Relaxed structures from a DFT study of these cases:
- an O vacancy with added F near the interface of amorphous HfO2 on amorphous InGaZn4O7
- an O vacancy near the interface of amorphous HfO2 on amorphous InGaZn4O7

They can include metastable forms and reference structures, such as a clean host or a free molecule. Learned potentials proposed many of the starting structures, and made any amorphous part.

A periodic cell (FGa11Hf40In11O156Zn44, net moment 1 μB), relaxed in r2SCAN:
263
Lattice="11 0 0 0 11 0 0 0 26.5684" pbc="T T T"
F 4.363 8.641 0.163
O 10.965 7.122 0.561
O 2.947 6.558 0.688
O 9.695 9.48 0.845
In 1.443 2.493 0.869
O 6.707 8.953 0.896
Zn 7.338 7.102 1.123
Zn 0.142 10.765 1.054
O 6.171 5.54 1.312
Zn 5.883 1.789 1.466
O 1.312 4.473 1.478
O 1.867 9.929 1.45
O 5.159 10.963 1.478
In 7.973 10.471 1.607
Zn 2.684 8.271 1.711
O 10.836 1.552 2.015
Zn 4.434 5.986 1.998
Zn 3.321 0.046 2.14
Zn 10.148 7.913 2.19
O 7.776 1.421 2.3
O 2.613 1.831 2.483
O 5.36 3.261 2.556
Zn 5.518 9.148 2.571
O 8.887 4.112 2.669
Zn 6.912 4.354 2.707
Ga 9.274 2.345 2.781
O 8.408 7.255 2.774
O 4.231 7.782 2.868
Zn 1.446 5.159 3.24
O 3.437 5.405 3.604
O 0.104 6.516 3.627
O 7.045 9.95 3.578
Zn 0.966 1.828 3.724
In 3.722 3.2 3.757
O 10.259 9.176 3.889
O 4.018 10.538 3.974
In 9.029 5.711 4.122
Zn 5.8 0.253 4.394
O 1.699 3.519 4.432
O 9.954 1.87 4.51
O 2.188 8.349 4.494
Zn 8.221 8.731 4.523
O 7.08 4.881 4.617
Ga 3.591 6.992 4.663
Zn 10.155 10.935 4.73
Ga 0.4 7.957 4.757
O 5.037 2.054 5.023
O 1.282 0.285 5.08
Ga 2.751 10.016 5.146
Zn 6.381 3.358 5.492
O 8.284 7.195 5.67
O 5.068 7.383 5.686
Zn 1.056 4.693 5.92
O 10.06 4.967 5.854
Zn 9.574 3.071 6.11
Zn 6.532 6.139 6.109
O 8.889 10.35 6.086
O 2.418 6.108 6.223
O 6.014 10.84 6.377
Ga 1.193 1.353 6.632
O 0.117 7.936 6.565
O 7.782 2.41 6.722
Zn 5.372 8.977 6.734
Zn 4.691 1.312 6.774
Ga 7.704 0.493 6.926
O 0.478 3.004 6.921
O 5.353 4.499 6.876
O 3.289 9.468 6.862
In 9.476 6.576 7.329
O 2.862 1.116 7.382
Zn 10.227 9.566 7.374
Zn 3.715 5.292 7.49
Zn 2.004 7.681 7.548
O 0.074 0.328 7.687
O 7.639 5.527 7.959
O 6.359 8.34 8.334
In 6.601 3.649 8.416
O 5.234 2.02 8.51
Ga 2.678 10.466 8.455
O 7.714 0.271 8.741
Zn 0.648 3.89 8.717
O 10.707 5.582 8.734
O 9.421 8.393 8.749
O 3.482 6.909 8.832
O 1.449 9.117 8.822
O 2.612 4.156 8.877
Zn 3.325 2.367 9.209
Ga 0.241 0.939 9.43
Zn 4.645 8.361 9.426
Zn 5.764 0.536 9.61
In 6.743 6.458 9.597
O 4.204 10.255 9.585
O 2.047 0.791 9.818
O 10.675 2.61 9.814
In 7.722 9.345 9.789
O 5.343 4.904 10.032
In 10.957 8.953 10.316
Zn 8.281 1.368 10.416
O 7.375 3.13 10.418
In 3.287 5.522 10.445
O 10.114 10.893 10.386
Ga 10.294 5.926 10.467
O 6.055 8.007 10.844
O 8.439 6.134 10.88
O 4.068 2.113 11.05
O 0.555 7.119 11.081
O 6.92 10.993 11.094
Zn 5.575 3.367 11.358
In 3.336 0.002 11.519
O 8.948 8.876 11.503
Zn 8.421 4.281 11.638
O 10.42 4.566 11.733
Zn 10.773 2.639 11.769
O 1.594 9.812 11.931
O 2.282 4.612 12.084
O 3.717 6.892 12.113
Zn 2.077 7.969 12.173
Zn 9.409 10.641 12.239
O 9.087 1.614 12.296
Zn 2.74 2.688 12.396
Zn 8.302 7.392 12.539
Ga 5.178 7.961 12.543
O 4.711 9.748 12.589
Zn 6.38 10.792 12.935
O 1.017 1.843 12.984
Zn 0.581 5.463 13.063
O 5.148 4.021 13.172
O 6.542 7.046 13.419
O 3.713 0.952 13.469
O 8.187 4.125 13.574
Zn 3.497 5.15 13.602
Zn 1.05 10.885 13.683
O 6.543 1.622 13.789
O 1.387 7.143 13.783
Ga 8.269 2.289 13.855
O 9.54 6.688 13.891
O 10.208 9.997 13.88
Zn 6.483 5.104 13.971
Zn 10.744 8.146 14.315
O 7.149 9.604 14.294
O 2.956 3.229 14.401
O 10.94 4.296 14.648
Zn 4.079 10.276 14.599
Hf 4.805 2.248 14.674
O 4.509 8.233 14.753
O 2.178 9.754 14.897
Hf 1.14 2.716 14.986
O 9.303 1.546 15.186
Hf 9.28 5.277 15.338
O 3.11 5.779 15.435
Hf 2.574 7.736 15.421
Hf 8.735 10.35 15.363
Hf 6.498 7.86 15.522
O 0.966 0.887 15.62
O 7.257 5.911 15.614
O 4.764 0.704 16.03
O 5.108 3.78 16.043
O 8.459 8.366 16.115
O 8.199 3.783 16.248
O 0.634 7.975 16.159
O 7.531 0.475 16.554
O 10.229 10.029 16.63
O 1.843 3.33 16.822
Hf 1.295 10.291 16.861
O 5.368 6.563 17.028
O 5.871 9.104 17.022
Hf 3.399 4.647 17.104
O 9.811 6.042 17.132
Hf 8.733 2.081 17.217
O 2.889 8.773 17.208
Hf 6.597 4.724 17.374
Hf 10.073 8.053 17.448
Hf 5.841 0.07 17.664
O 1.94 0.699 18.092
O 10.253 3.526 18.069
Hf 4.462 7.926 18.194
O 10.145 1.046 18.31
O 7.239 2.854 18.334
O 2.969 6.22 18.331
Hf 0.911 2.31 18.515
O 4.883 4.262 18.506
O 0.305 9.399 18.647
O 7.678 5.814 18.754
O 8.739 8.658 18.929
O 7.484 0.272 19.02
O 4.733 9.872 18.984
O 5.086 1.484 19.224
Hf 9.561 5.111 19.183
O 2.307 3.785 19.253
O 0.294 6.847 19.348
Hf 9.355 10.603 19.559
O 5.621 7.406 19.849
Hf 4.183 3.221 20.086
Hf 1.849 5.671 20.083
Hf 7.201 1.976 20.307
Hf 7.652 7.676 20.301
O 8.641 3.627 20.384
Hf 1.053 8.759 20.361
O 0.625 1.99 20.526
O 2.385 10.301 20.545
O 2.746 7.571 20.634
Hf 4.346 10.958 20.567
O 10.938 4.667 20.745
O 8.973 1.107 20.858
O 8.974 6.394 20.943
O 5.894 3.4 21.12
O 10.87 10.334 21.054
O 3.326 1.656 21.198
O 3.588 5.014 21.19
O 8.34 9.503 21.302
O 6.158 0.497 21.443
Hf 10.004 2.727 21.567
Hf 4.681 7.37 21.675
Hf 1.576 0.696 21.831
O 4.687 9.428 21.92
O 10.926 7.989 22.07
O 6.695 7.975 22.179
O 1.394 5.946 22.333
Hf 10.227 5.872 22.457
O 7.862 2.524 22.686
O 5.732 5.874 22.68
Hf 6.583 10.029 22.726
Hf 9.866 9.865 22.839
O 10.84 1.142 22.953
O 1.76 3.29 22.999
Hf 6.549 4.061 22.971
O 1.667 9.728 22.987
Hf 2.989 4.713 23.138
O 10.301 3.926 23.204
O 8.276 5.488 23.443
O 3.526 7.181 23.362
Hf 1.505 7.737 23.451
O 4.633 3.478 23.643
O 8.276 10.883 23.567
O 2.35 1.002 23.787
O 8.798 8.285 23.817
Hf 7.1 7.065 24.113
O 5.748 0.58 24.245
Hf 0.555 2.462 24.486
O 10.977 6.718 24.493
O 5.98 8.86 24.546
Hf 7.779 1.524 24.645
O 10.825 9.61 24.707
Hf 4.047 1.895 24.857
Zn 9.148 4.152 24.903
O 2.523 5.603 24.947
O 7.188 3.589 24.976
Hf 1.855 10.432 24.999
O 9.558 2.098 25.114
O 5.577 6.125 25.294
O 2.231 8.422 25.254
Hf 3.865 7.103 25.451
O 2.4 2.869 25.628
O 10.991 4.106 25.74
Hf 9.839 8.088 25.655
O 3.691 10.994 25.741
O 8.186 6.971 25.921
O 0.81 0.85 26.049
Hf 5.624 10.26 26.037
O 7.327 0.369 26.304
Zn 5.921 4.378 26.291
O 5.138 2.564 26.368
Hf 1.084 5.63 26.431

A periodic cell (FGa11Hf40In11O156Zn44, charge +1), relaxed in r2SCAN:
263
Lattice="11 0 0 0 11 0 0 0 26.5684" pbc="T T T"
F 4.361 8.651 0.18
O 10.975 7.136 0.579
O 2.951 6.569 0.697
In 1.438 2.504 0.868
O 6.709 8.956 0.906
O 9.694 9.49 0.866
Zn 7.341 7.106 1.127
Zn 0.146 10.77 1.052
O 6.172 5.544 1.331
Zn 5.891 1.794 1.46
O 1.317 4.482 1.486
O 1.857 9.936 1.505
O 5.161 10.968 1.495
In 7.968 10.48 1.606
Zn 2.68 8.277 1.696
O 10.839 1.558 2.03
Zn 4.434 6.003 1.998
Zn 3.323 0.056 2.145
Zn 10.15 7.923 2.195
O 7.781 1.421 2.326
O 2.613 1.844 2.486
O 5.382 3.251 2.584
Zn 5.516 9.155 2.565
O 8.893 4.114 2.692
Zn 6.92 4.363 2.716
Ga 9.28 2.346 2.792
O 8.413 7.26 2.791
O 4.226 7.794 2.883
Zn 1.455 5.166 3.243
O 3.444 5.413 3.616
O 7.043 9.95 3.588
Zn 0.974 1.833 3.726
In 3.724 3.205 3.749
O 0.111 6.513 3.652
O 10.258 9.178 3.91
O 4.013 10.556 3.989
In 9.036 5.714 4.134
Zn 5.798 0.254 4.396
O 1.711 3.522 4.447
O 9.961 1.873 4.526
O 2.188 8.355 4.526
Zn 8.217 8.717 4.506
O 7.086 4.885 4.634
Ga 3.599 7.009 4.661
Zn 10.153 10.938 4.739
Ga 0.4 7.96 4.773
O 5.029 2.061 5.035
O 1.283 0.295 5.091
Ga 2.75 10.026 5.156
Zn 6.37 3.364 5.49
O 8.284 7.2 5.681
O 5.062 7.387 5.708
Zn 1.055 4.697 5.927
O 10.058 4.969 5.867
Zn 9.571 3.075 6.117
Zn 6.533 6.146 6.115
O 8.891 10.371 6.103
O 2.409 6.11 6.24
O 6.016 10.848 6.382
Ga 1.191 1.359 6.641
O 0.109 7.941 6.578
O 7.777 2.42 6.729
Zn 5.37 8.987 6.749
Zn 4.686 1.308 6.779
Ga 7.7 0.503 6.94
O 0.476 3.009 6.928
O 5.35 4.505 6.88
O 3.295 9.487 6.871
In 9.472 6.583 7.34
O 2.86 1.131 7.393
Zn 10.219 9.573 7.386
Zn 3.718 5.308 7.497
Zn 1.999 7.682 7.559
O 0.08 0.33 7.696
O 7.629 5.536 7.971
O 6.355 8.35 8.347
In 6.585 3.664 8.426
O 5.237 2.027 8.507
Ga 2.674 10.473 8.463
Zn 0.649 3.895 8.727
O 10.7 5.583 8.735
O 7.71 0.28 8.752
O 3.487 6.916 8.839
O 9.412 8.396 8.755
O 1.448 9.121 8.823
O 2.613 4.164 8.88
Zn 3.323 2.374 9.213
Ga 0.239 0.942 9.44
Zn 4.644 8.369 9.453
Zn 5.753 0.556 9.633
In 6.745 6.471 9.613
O 4.201 10.263 9.588
O 2.046 0.796 9.824
O 10.678 2.614 9.817
In 7.719 9.356 9.803
O 5.346 4.91 10.023
In 10.96 8.959 10.327
Zn 8.276 1.371 10.429
O 7.373 3.137 10.409
O 10.108 10.894 10.385
In 3.29 5.529 10.452
Ga 10.294 5.931 10.471
O 8.441 6.136 10.88
O 6.059 8.012 10.858
O 4.081 2.112 11.04
O 0.56 7.121 11.069
O 6.913 10.998 11.099
Zn 5.578 3.373 11.366
In 3.328 0.002 11.527
O 8.949 8.879 11.504
Zn 8.422 4.285 11.642
O 10.423 4.568 11.729
Zn 10.775 2.644 11.777
O 1.586 9.81 11.921
O 2.291 4.609 12.078
O 3.717 6.907 12.091
Zn 2.075 7.972 12.181
Zn 9.415 10.645 12.247
O 9.086 1.618 12.293
Zn 2.749 2.683 12.4
Zn 8.306 7.4 12.552
Ga 5.172 7.964 12.574
O 4.71 9.754 12.582
Zn 6.377 10.795 12.945
O 1.022 1.84 12.976
Zn 0.569 5.465 13.075
O 5.145 4.028 13.166
O 6.55 7.04 13.419
O 3.713 0.956 13.459
O 8.182 4.122 13.567
Zn 3.488 5.139 13.612
Zn 1.047 10.886 13.693
O 6.542 1.628 13.784
O 1.392 7.135 13.781
Ga 8.271 2.29 13.862
O 9.553 6.681 13.886
O 10.211 9.991 13.879
Zn 6.482 5.1 13.981
Zn 10.749 8.142 14.328
O 7.159 9.6 14.286
O 2.956 3.227 14.4
O 10.935 4.288 14.642
Zn 4.078 10.278 14.6
Hf 4.807 2.249 14.68
O 4.517 8.224 14.724
O 2.183 9.744 14.886
Hf 1.141 2.712 14.989
O 9.31 1.54 15.183
Hf 9.283 5.276 15.347
O 3.112 5.775 15.436
Hf 2.579 7.732 15.424
Hf 8.74 10.345 15.367
Hf 6.505 7.857 15.527
O 0.978 0.878 15.609
O 7.263 5.909 15.616
O 4.763 0.7 16.023
O 5.109 3.781 16.038
O 8.464 8.363 16.117
O 8.202 3.776 16.24
O 0.642 7.964 16.161
O 7.533 0.474 16.551
O 10.241 10.022 16.625
O 1.84 3.329 16.82
Hf 1.306 10.29 16.865
O 5.373 6.569 17.025
O 5.87 9.107 17.015
Hf 3.396 4.646 17.112
O 9.817 6.041 17.136
Hf 8.734 2.079 17.22
O 2.901 8.778 17.2
Hf 6.6 4.722 17.377
Hf 10.083 8.053 17.456
Hf 5.843 0.071 17.665
O 1.942 0.704 18.09
O 10.252 3.525 18.073
Hf 4.467 7.927 18.198
O 10.149 1.044 18.308
O 7.243 2.858 18.334
O 2.972 6.226 18.329
Hf 0.911 2.313 18.519
O 4.885 4.263 18.505
O 0.318 9.401 18.647
O 7.68 5.812 18.752
O 8.747 8.661 18.934
O 7.487 0.276 19.018
O 4.739 9.874 18.985
O 5.09 1.487 19.225
O 2.311 3.793 19.247
Hf 9.559 5.11 19.188
O 0.295 6.853 19.353
Hf 9.357 10.608 19.563
O 5.627 7.409 19.854
Hf 4.184 3.224 20.09
Hf 1.852 5.677 20.085
Hf 7.201 1.979 20.308
Hf 7.656 7.684 20.308
O 8.64 3.629 20.39
Hf 1.055 8.762 20.367
O 0.624 1.994 20.529
O 2.387 10.306 20.549
O 2.75 7.574 20.635
Hf 4.348 10.961 20.567
O 10.939 4.671 20.752
O 8.972 1.11 20.862
O 8.974 6.396 20.947
O 5.895 3.403 21.124
O 10.87 10.336 21.058
O 3.326 1.661 21.197
O 3.589 5.017 21.193
O 8.34 9.508 21.309
O 6.16 0.502 21.447
Hf 10.003 2.73 21.573
Hf 4.684 7.375 21.679
Hf 1.578 0.702 21.831
O 4.689 9.432 21.922
O 10.925 7.992 22.082
O 6.698 7.978 22.188
O 1.396 5.954 22.341
Hf 10.23 5.875 22.457
O 7.866 2.527 22.697
O 5.73 5.88 22.695
Hf 6.583 10.034 22.729
Hf 9.868 9.871 22.845
O 10.843 1.145 22.96
O 1.762 3.299 23.004
Hf 6.549 4.065 22.974
O 1.663 9.734 22.991
Hf 2.992 4.72 23.142
O 10.305 3.929 23.213
O 3.527 7.192 23.367
O 8.279 5.493 23.45
Hf 1.505 7.743 23.459
O 8.275 10.883 23.579
O 4.635 3.483 23.651
O 2.357 1.01 23.79
O 8.801 8.289 23.83
Hf 7.105 7.069 24.12
O 5.745 0.586 24.259
Hf 0.555 2.474 24.486
O 10.985 6.723 24.514
Hf 7.783 1.532 24.648
O 5.972 8.863 24.556
O 10.826 9.619 24.718
Hf 4.046 1.906 24.865
Zn 9.147 4.158 24.909
O 7.186 3.593 24.983
O 2.53 5.615 24.956
Hf 1.854 10.442 24.994
O 9.56 2.103 25.124
O 5.582 6.136 25.313
O 2.236 8.436 25.262
Hf 3.872 7.117 25.451
O 2.396 2.879 25.63
Hf 9.844 8.092 25.661
O 3.686 0.005 25.758
O 10.991 4.112 25.755
O 8.192 6.974 25.934
Hf 5.618 10.268 26.037
O 0.815 0.855 26.063
O 7.315 0.389 26.321
Zn 5.92 4.389 26.291
O 5.127 2.582 26.386
Hf 1.085 5.64 26.431

A periodic cell (FGa11Hf40In11O156Zn44, charge +1), relaxed in HSE06:
263
Lattice="11 0 0 0 11 0 0 0 26.5684" pbc="T T T"
F 4.367 8.645 0.143
O 10.97 7.131 0.561
O 2.945 6.57 0.674
In 1.45 2.5 0.854
O 6.708 8.953 0.891
O 9.692 9.489 0.862
Zn 0.15 10.772 1.036
Zn 7.341 7.096 1.106
O 6.162 5.539 1.319
Zn 5.896 1.787 1.433
O 1.316 4.475 1.456
O 1.856 9.938 1.505
O 5.153 10.963 1.471
In 7.961 10.473 1.578
Zn 2.679 8.278 1.667
O 10.855 1.569 2.012
Zn 4.428 6.019 1.989
Zn 3.32 0.062 2.145
Zn 10.15 7.911 2.185
O 7.807 1.404 2.288
O 2.617 1.855 2.47
Zn 5.512 9.161 2.542
O 5.391 3.227 2.581
O 8.889 4.102 2.691
Zn 6.912 4.362 2.708
Ga 9.289 2.34 2.766
O 8.418 7.236 2.78
O 4.213 7.804 2.87
Zn 1.463 5.157 3.212
O 3.45 5.413 3.606
O 7.042 9.944 3.568
Zn 0.979 1.838 3.718
In 3.732 3.203 3.731
O 0.114 6.5 3.651
O 10.258 9.164 3.912
O 4.001 10.558 3.99
In 9.038 5.695 4.126
Zn 5.787 0.236 4.404
O 1.727 3.526 4.425
Zn 8.218 8.677 4.448
O 9.965 1.868 4.498
O 2.183 8.347 4.542
O 7.089 4.877 4.624
Ga 3.595 7.007 4.653
Zn 10.147 10.933 4.733
Ga 0.396 7.945 4.772
O 5.018 2.075 5.034
O 1.286 0.298 5.089
Ga 2.743 10.021 5.154
Zn 6.37 3.365 5.504
O 8.29 7.184 5.667
O 5.061 7.392 5.688
Zn 1.056 4.685 5.908
O 10.056 4.96 5.855
Zn 9.577 3.061 6.098
Zn 6.529 6.145 6.092
O 8.896 10.399 6.108
O 2.412 6.098 6.235
O 6.015 10.854 6.38
Ga 1.196 1.346 6.645
O 0.098 7.928 6.573
O 7.779 2.418 6.728
Zn 4.683 1.318 6.775
Zn 5.362 8.982 6.755
Ga 7.694 0.508 6.942
O 0.483 2.996 6.917
O 5.36 4.515 6.891
O 3.291 9.491 6.869
In 9.466 6.569 7.326
O 2.861 1.121 7.393
Zn 10.2 9.566 7.37
Zn 3.715 5.307 7.505
Zn 2 7.677 7.555
O 0.105 0.309 7.702
O 7.632 5.535 7.985
In 6.579 3.675 8.432
O 6.344 8.347 8.357
O 5.244 2.035 8.504
Ga 2.671 10.466 8.466
O 7.701 0.268 8.748
Zn 0.645 3.893 8.72
O 10.684 5.578 8.729
O 9.396 8.392 8.743
O 3.486 6.906 8.843
O 1.454 9.11 8.83
O 2.614 4.162 8.895
Zn 3.325 2.368 9.213
Ga 0.253 0.928 9.439
Zn 4.638 8.36 9.473
Zn 5.745 0.544 9.614
In 6.75 6.472 9.612
O 4.195 10.257 9.591
O 2.054 0.788 9.82
O 10.697 2.598 9.811
In 7.708 9.354 9.797
O 5.353 4.918 10.026
In 10.936 8.95 10.288
Zn 8.257 1.369 10.428
O 7.366 3.139 10.401
O 10.123 10.881 10.379
In 3.305 5.527 10.454
Ga 10.283 5.934 10.46
O 8.436 6.131 10.874
O 6.075 8.005 10.854
O 4.076 2.104 11.041
O 0.523 7.14 11.063
O 6.91 10.994 11.087
Zn 5.568 3.369 11.363
In 3.331 -0.001 11.53
O 8.937 8.877 11.48
Zn 8.43 4.282 11.632
O 10.428 4.57 11.71
Zn 10.769 2.64 11.768
O 1.596 9.834 11.932
O 3.707 6.956 12.028
O 2.311 4.624 12.083
Zn 2.052 7.982 12.162
Zn 9.423 10.633 12.231
O 9.081 1.615 12.284
Zn 2.75 2.689 12.401
Zn 8.301 7.4 12.542
Ga 5.166 7.969 12.559
O 4.711 9.756 12.579
Zn 6.368 10.802 12.935
O 1.023 1.856 12.975
Zn 0.553 5.47 13.074
O 5.144 4.029 13.169
O 6.537 7.047 13.414
O 3.724 0.957 13.454
O 8.181 4.118 13.557
Zn 3.478 5.109 13.64
Zn 1.043 10.884 13.691
O 6.54 1.632 13.778
Ga 8.265 2.289 13.848
O 1.392 7.142 13.771
O 9.549 6.678 13.882
O 10.198 9.992 13.873
Zn 6.49 5.104 13.97
Zn 10.743 8.142 14.325
O 7.158 9.608 14.282
O 2.954 3.213 14.407
O 10.927 4.287 14.641
Zn 4.07 10.278 14.602
Hf 4.807 2.247 14.677
O 4.506 8.219 14.72
O 2.179 9.748 14.9
Hf 1.131 2.709 14.982
O 9.289 1.544 15.176
Hf 9.276 5.279 15.349
O 3.094 5.775 15.447
Hf 2.57 7.734 15.418
Hf 8.733 10.349 15.364
Hf 6.5 7.863 15.514
O 0.96 0.879 15.6
O 7.262 5.914 15.608
O 4.769 0.704 16.018
O 5.098 3.784 16.038
O 8.463 8.367 16.105
O 8.191 3.786 16.238
O 0.634 7.97 16.154
O 7.534 0.474 16.555
O 10.234 10.022 16.617
O 1.824 3.328 16.811
Hf 1.295 10.29 16.858
O 5.379 6.572 17.016
O 5.864 9.109 17.002
Hf 3.383 4.638 17.118
O 9.814 6.046 17.139
Hf 8.728 2.086 17.211
O 2.894 8.767 17.196
Hf 6.587 4.724 17.366
Hf 10.073 8.061 17.445
Hf 5.844 0.071 17.66
O 1.928 0.708 18.075
O 10.242 3.521 18.055
Hf 4.472 7.931 18.181
O 10.135 1.048 18.301
O 7.237 2.855 18.324
O 2.979 6.225 18.33
Hf 0.902 2.313 18.507
O 4.879 4.256 18.496
O 0.303 9.406 18.636
O 7.67 5.811 18.749
O 8.741 8.661 18.924
O 7.48 0.271 19.016
O 4.74 9.873 18.972
O 5.088 1.48 19.218
O 2.314 3.793 19.22
Hf 9.537 5.092 19.183
O 0.324 6.877 19.366
Hf 9.352 10.607 19.555
O 5.624 7.417 19.846
Hf 4.179 3.219 20.08
Hf 1.858 5.681 20.073
Hf 7.193 1.97 20.297
Hf 7.654 7.677 20.293
O 8.636 3.618 20.376
Hf 1.051 8.755 20.351
O 0.62 1.993 20.517
O 2.388 10.299 20.54
O 2.746 7.569 20.645
Hf 4.346 10.957 20.555
O 10.933 4.671 20.727
O 8.966 1.106 20.85
O 8.979 6.391 20.923
O 10.866 10.328 21.045
O 5.89 3.396 21.11
O 3.321 1.652 21.176
O 3.577 4.997 21.181
O 8.341 9.502 21.298
O 6.151 0.497 21.435
Hf 9.999 2.718 21.561
Hf 4.685 7.382 21.669
Hf 1.573 0.695 21.813
O 4.695 9.43 21.913
O 10.925 7.988 22.071
O 6.701 7.975 22.171
O 1.39 5.947 22.329
Hf 10.233 5.868 22.432
O 7.857 2.525 22.68
O 5.73 5.882 22.681
Hf 6.59 10.029 22.712
Hf 9.867 9.859 22.831
O 10.846 1.148 22.942
O 1.76 3.298 23.005
Hf 6.545 4.065 22.954
O 1.651 9.732 22.975
Hf 2.987 4.719 23.128
O 10.3 3.928 23.186
O 8.277 5.495 23.427
O 3.522 7.174 23.352
Hf 1.504 7.739 23.439
O 4.629 3.488 23.636
O 8.277 10.878 23.563
O 2.357 1.005 23.767
O 8.805 8.288 23.818
Hf 7.109 7.07 24.104
O 5.75 0.59 24.245
Hf 0.552 2.47 24.474
O 10.991 6.726 24.5
O 5.993 8.873 24.53
Hf 7.779 1.528 24.623
O 10.829 9.612 24.705
Hf 4.044 1.903 24.846
Zn 9.143 4.151 24.879
O 2.528 5.607 24.944
O 7.181 3.591 24.956
Hf 1.855 10.442 24.967
O 9.554 2.107 25.101
O 2.243 8.436 25.233
O 5.583 6.148 25.296
Hf 3.862 7.108 25.432
O 2.394 2.865 25.621
Hf 9.848 8.09 25.645
O 3.69 0.001 25.724
O 10.989 4.111 25.728
O 8.198 6.973 25.915
O 0.819 0.852 26.042
Hf 5.62 10.268 26.016
O 7.312 0.384 26.3
Zn 5.915 4.391 26.266
O 5.124 2.581 26.363
Hf 1.077 5.634 26.406
